Relaxed point defects in GaSe (P63/mmc)

Each is one defect in a periodic cell, named by the atoms that it adds and removes. Nearby atoms may have rearranged, and its site needn't be the most stable one. Unless it was free, the lattice is the bulk crystal's, which may come from another functional.

One Se vacancy (Ga36Se35), relaxed in r2SCAN+D4:
71
Lattice="-11.2669 0 0 5.6335 -9.7574 0 0 0 16.1723" pbc="T T T"
Se -3.751 -8.676 1.667
Se 0 -8.673 1.667
Se 3.751 -8.676 1.667
Se -5.633 -5.415 1.667
Se -1.88 -5.422 1.668
Se 1.88 -5.422 1.668
Se -7.512 -2.169 1.667
Se -3.755 -2.169 1.667
Se 0 -2.166 1.668
Ga -5.633 -7.589 2.811
Ga -1.878 -7.59 2.825
Ga 1.878 -7.59 2.825
Ga -7.511 -4.336 2.825
Ga -3.756 -4.336 2.825
Ga 0 -4.337 2.82
Ga -9.388 -1.084 2.825
Ga -5.633 -1.084 2.823
Ga -1.878 -1.084 2.825
Ga -5.633 -7.589 5.24
Ga -1.879 -7.588 5.258
Ga 1.879 -7.588 5.258
Ga -7.512 -4.338 5.258
Ga -3.755 -4.338 5.258
Ga 0 -4.337 5.251
Ga -9.39 -1.084 5.258
Ga -5.633 -1.084 5.258
Ga -1.877 -1.084 5.258
Se -3.763 -8.669 6.409
Se 0 -8.672 6.412
Se 3.763 -8.669 6.409
Se -5.633 -5.429 6.409
Se -1.876 -5.42 6.409
Se 1.876 -5.42 6.409
Se -7.513 -2.169 6.412
Se -3.754 -2.169 6.412
Se 0 -2.17 6.409
Se 0 -4.337 9.693
Se -5.633 -1.084 9.708
Se -1.974 -7.6 9.771
Se 1.974 -7.6 9.771
Se -7.454 -4.415 9.771
Se -3.813 -4.415 9.771
Se -9.428 -0.995 9.771
Se -1.839 -0.995 9.771
Ga 0 -8.677 10.864
Ga -4.028 -8.516 10.902
Ga 4.028 -8.516 10.902
Ga -5.633 -5.736 10.902
Ga -1.871 -5.417 10.867
Ga 1.871 -5.417 10.867
Ga -7.508 -2.167 10.864
Ga -3.758 -2.167 10.864
Ga 0 -2.176 10.867
Ga 0 -8.674 13.295
Ga -1.857 -5.409 13.297
Ga 1.857 -5.409 13.297
Ga -7.511 -2.168 13.295
Ga -3.756 -2.168 13.295
Ga 0 -2.192 13.297
Ga -3.823 -8.635 13.356
Ga 3.823 -8.635 13.356
Ga -5.633 -5.498 13.356
Se -1.88 -7.587 14.441
Se 1.88 -7.587 14.441
Se -7.512 -4.34 14.441
Se -3.755 -4.34 14.441
Se -9.392 -1.083 14.441
Se -5.633 -1.084 14.448
Se -1.875 -1.083 14.441
Se 0 -4.337 14.493
Se -5.633 -7.589 14.642
